Relaxed crystal structures

AlSbO4 (I-4), relaxed in r2SCAN:
{"group": "I-4", "cell": {"a": 5.384, "c": 7.904}, "sites": [["Al", "2a", 0, 0, 0], ["Sb", "2c", 0, 0.5, 0.25], ["O", "8g", 0.127, 0.2414, 0.1201]]}
